Relaxed structures: CaC6

Films of CaC6 with (10-10) faces were cut to different thicknesses. Each has the bulk's composition, and bare surfaces. The in-plane lattice was held at the bulk's, and all atoms relaxed.

CaC6 (R-3m), relaxed in r2SCAN+D3(BJ):
{"group": "R-3m", "cell": {"a": 4.325, "c": 13.26}, "sites": [["C", "18g", 0, 0.3332, 0.5], ["Ca", "3a", 0, 0, 0]]}

The (10-10) surface of CaC6 (R-3m), 3.7 Å film, relaxed in r2SCAN:
21
Lattice="13.3778 0 0 0 4.3293 0 0 0 15.4981" pbc="T T F"
C 8.473 0.639 5.244
C 8.473 3.69 5.244
C 9.562 1.446 5.604
C 9.562 2.883 5.604
C 10.73 0.679 5.997
C 10.73 3.65 5.997
Ca 12.694 2.165 6.445
C 1.183 0.654 7.21
C 1.183 3.675 7.21
Ca 8.919 0 7.749
C 2.23 1.453 7.749
C 2.23 2.876 7.749
C 3.276 0.654 8.288
C 3.276 3.675 8.288
Ca 5.143 2.165 9.053
C 7.107 0.679 9.501
C 7.107 3.65 9.501
C 8.275 1.446 9.894
C 8.275 2.883 9.894
C 9.364 0.639 10.254
C 9.364 3.69 10.254

The (10-10) surface of CaC6 (R-3m), 3.7 Å film, relaxed in PBEsol:
21
Lattice="13.304 0 0 0 4.3259 0 0 0 15.4981" pbc="T T F"
C 8.415 0.641 5.271
C 8.415 3.685 5.271
C 9.506 1.448 5.634
C 9.506 2.878 5.634
C 10.673 0.679 6.018
C 10.673 3.647 6.018
Ca 12.622 2.163 6.483
C 1.17 0.657 7.218
C 1.17 3.669 7.218
Ca 8.869 0 7.749
C 2.217 1.45 7.749
C 2.217 2.875 7.749
C 3.265 0.657 8.281
C 3.265 3.669 8.281
Ca 5.117 2.163 9.015
C 7.065 0.679 9.48
C 7.065 3.647 9.48
C 8.232 1.448 9.864
C 8.232 2.878 9.864
C 9.324 0.641 10.227
C 9.324 3.685 10.227

The (10-10) surface of CaC6 (R-3m), 3.7 Å film, relaxed in r2SCAN+D3(BJ):
21
Lattice="13.2612 0 0 0 4.3247 0 0 0 15.4981" pbc="T T F"
C 8.336 0.639 5.259
C 8.336 3.686 5.259
C 9.433 1.444 5.596
C 9.433 2.88 5.596
C 10.609 0.679 5.965
C 10.609 3.646 5.965
Ca 12.572 2.162 6.406
C 1.169 0.654 7.196
C 1.169 3.671 7.196
Ca 8.841 0 7.749
C 2.21 1.452 7.749
C 2.21 2.873 7.749
C 3.251 0.654 8.302
C 3.251 3.671 8.302
Ca 5.11 2.162 9.092
C 7.072 0.679 9.533
C 7.072 3.646 9.533
C 8.248 1.444 9.902
C 8.248 2.88 9.902
C 9.345 0.639 10.24
C 9.345 3.686 10.24

The (10-10) surface of CaC6 (R-3m), 5.0 Å film, relaxed in r2SCAN:
28
Lattice="13.3778 0 0 0 4.3293 0 0 0 16.7467" pbc="T T F"
Ca 4.916 2.165 5.62
C 3.016 0.665 6.328
C 3.016 3.665 6.328
C 10.955 0.644 6.573
C 10.955 3.685 6.573
C 6.509 0.678 6.811
C 6.509 3.651 6.811
C 2.607 1.448 7.465
C 2.607 2.881 7.465
Ca 8.773 0 7.793
C 11.057 1.461 7.752
C 11.057 2.868 7.752
C 6.531 1.444 8.05
C 6.531 2.885 8.05
C 2.387 0.72 8.696
C 2.387 3.609 8.696
C 11.239 0.703 8.995
Ca 0.145 2.165 8.954
C 11.239 3.626 8.995
C 6.312 0.716 9.282
C 6.312 3.613 9.282
C 2.409 1.486 9.936
C 2.409 2.843 9.936
C 11.341 1.521 10.174
C 11.341 2.808 10.174
C 5.903 1.5 10.419
C 5.903 2.829 10.419
Ca 4.002 0 11.127

The (10-10) surface of CaC6 (R-3m), 5.0 Å film, relaxed in PBEsol:
28
Lattice="13.304 0 0 0 4.3259 0 0 0 16.7467" pbc="T T F"
Ca 4.922 2.163 5.626
C 3.036 0.667 6.33
C 3.036 3.659 6.33
C 10.885 0.646 6.574
C 10.885 3.68 6.574
C 6.49 0.68 6.827
C 6.49 3.646 6.827
C 2.597 1.447 7.454
C 2.597 2.879 7.454
Ca 8.736 0 7.794
C 10.992 1.46 7.753
C 10.992 2.866 7.753
C 6.513 1.443 8.063
C 6.513 2.883 8.063
C 2.357 0.72 8.683
C 2.357 3.606 8.683
C 11.182 0.703 8.994
Ca 0.133 2.163 8.953
C 11.182 3.623 8.994
C 6.273 0.716 9.293
C 6.273 3.61 9.293
C 2.38 1.483 9.919
C 2.38 2.843 9.919
C 11.288 1.517 10.173
C 11.288 2.809 10.173
C 5.834 1.496 10.416
C 5.834 2.83 10.416
Ca 3.948 0 11.12

The (10-10) surface of CaC6 (R-3m), 5.0 Å film, relaxed in r2SCAN+D3(BJ):
28
Lattice="13.2612 0 0 0 4.3247 0 0 0 16.7467" pbc="T T F"
Ca 4.847 2.162 5.606
C 2.952 0.664 6.323
C 2.952 3.66 6.323
C 10.877 0.643 6.571
C 10.877 3.681 6.571
C 6.431 0.678 6.802
C 6.431 3.646 6.802
C 2.575 1.447 7.472
C 2.575 2.878 7.472
Ca 8.695 0 7.798
C 10.964 1.46 7.751
C 10.964 2.865 7.751
C 6.462 1.443 8.04
C 6.462 2.882 8.04
C 2.379 0.72 8.707
C 2.379 3.605 8.707
Ca 0.146 2.162 8.949
C 11.138 0.702 8.996
C 11.138 3.622 8.996
C 6.266 0.716 9.275
C 6.266 3.609 9.275
C 2.409 1.484 9.945
C 2.409 2.841 9.945
C 11.225 1.519 10.176
C 11.225 2.806 10.176
C 5.889 1.498 10.423
C 5.889 2.827 10.423
Ca 3.993 0 11.141

The (10-10) surface of CaC6 (R-3m), 6.2 Å film, relaxed in r2SCAN:
35
Lattice="13.3778 0 0 0 4.3293 0 0 0 17.9953" pbc="T T F"
Ca 4.823 2.165 5.805
C 11.434 0.644 6.349
C 11.434 3.685 6.349
C 6.683 0.682 6.522
C 6.683 3.648 6.522
Ca 9.067 0 7.05
C 3.188 0.682 6.959
C 3.188 3.647 6.959
C 11.298 1.455 7.507
C 11.298 2.874 7.507
C 6.776 1.439 7.75
C 6.776 2.891 7.75
C 2.638 1.437 8.036
C 2.638 2.892 8.036
C 11.134 0.72 8.768
C 11.134 3.609 8.768
C 6.689 0.719 8.998
Ca 0 2.165 8.998
C 6.689 3.61 8.998
C 2.244 0.72 9.227
C 2.244 3.609 9.227
C 10.74 1.437 9.959
C 10.74 2.892 9.959
C 6.602 1.439 10.245
C 6.602 2.891 10.245
C 2.08 1.455 10.489
C 2.08 2.874 10.489
Ca 4.311 0 10.946
C 10.19 0.682 11.036
C 10.19 3.647 11.036
C 6.695 0.682 11.473
C 6.695 3.648 11.473
C 1.944 0.644 11.647
C 1.944 3.685 11.647
Ca 8.555 2.165 12.191

The (10-10) surface of CaC6 (R-3m), 6.2 Å film, relaxed in PBEsol:
35
Lattice="13.304 0 0 0 4.3259 0 0 0 17.9953" pbc="T T F"
Ca 4.81 2.163 5.837
C 11.34 0.645 6.343
C 11.34 3.681 6.343
C 6.651 0.681 6.525
C 6.651 3.644 6.525
C 3.173 0.679 6.969
C 3.173 3.647 6.969
Ca 9.014 0 7.105
C 11.235 1.454 7.503
C 11.235 2.871 7.503
C 6.744 1.438 7.75
C 6.744 2.888 7.75
C 2.614 1.441 8.04
C 2.614 2.885 8.04
C 11.089 0.718 8.765
C 11.089 3.607 8.765
C 6.652 0.717 8.998
Ca 0 2.163 8.998
C 6.652 3.608 8.998
C 2.215 0.718 9.23
C 2.215 3.607 9.23
C 10.69 1.441 9.956
C 10.69 2.885 9.956
C 6.56 1.438 10.245
C 6.56 2.888 10.245
C 2.069 1.454 10.493
C 2.069 2.871 10.493
Ca 4.29 0 10.89
C 10.131 0.679 11.026
C 10.131 3.647 11.026
C 6.653 0.681 11.471
C 6.653 3.644 11.471
C 1.964 0.645 11.653
C 1.964 3.681 11.653
Ca 8.494 2.163 12.159

The (10-10) surface of CaC6 (R-3m), 6.2 Å film, relaxed in r2SCAN+D3(BJ):
35
Lattice="13.2612 0 0 0 4.3247 0 0 0 17.9953" pbc="T T F"
Ca 4.767 2.162 5.792
C 11.357 0.644 6.341
C 11.357 3.681 6.341
C 6.615 0.681 6.522
C 6.615 3.643 6.522
Ca 8.986 0 7.049
C 3.147 0.682 6.961
C 3.147 3.643 6.961
C 11.201 1.454 7.497
C 11.201 2.871 7.497
C 6.707 1.437 7.75
C 6.707 2.887 7.75
C 2.615 1.436 8.046
C 2.615 2.889 8.046
C 11.033 0.718 8.757
C 11.033 3.606 8.757
C 6.631 0.718 8.998
Ca 0 2.162 8.998
C 6.631 3.606 8.998
C 2.229 0.718 9.238
C 2.229 3.606 9.238
C 10.646 1.436 9.949
C 10.646 2.889 9.949
C 6.554 1.437 10.245
C 6.554 2.887 10.245
C 2.06 1.454 10.498
C 2.06 2.871 10.498
Ca 4.275 0 10.946
C 10.114 0.682 11.035
C 10.114 3.643 11.035
C 6.646 0.681 11.473
C 6.646 3.643 11.473
C 1.904 0.644 11.654
C 1.904 3.681 11.654
Ca 8.494 2.162 12.204
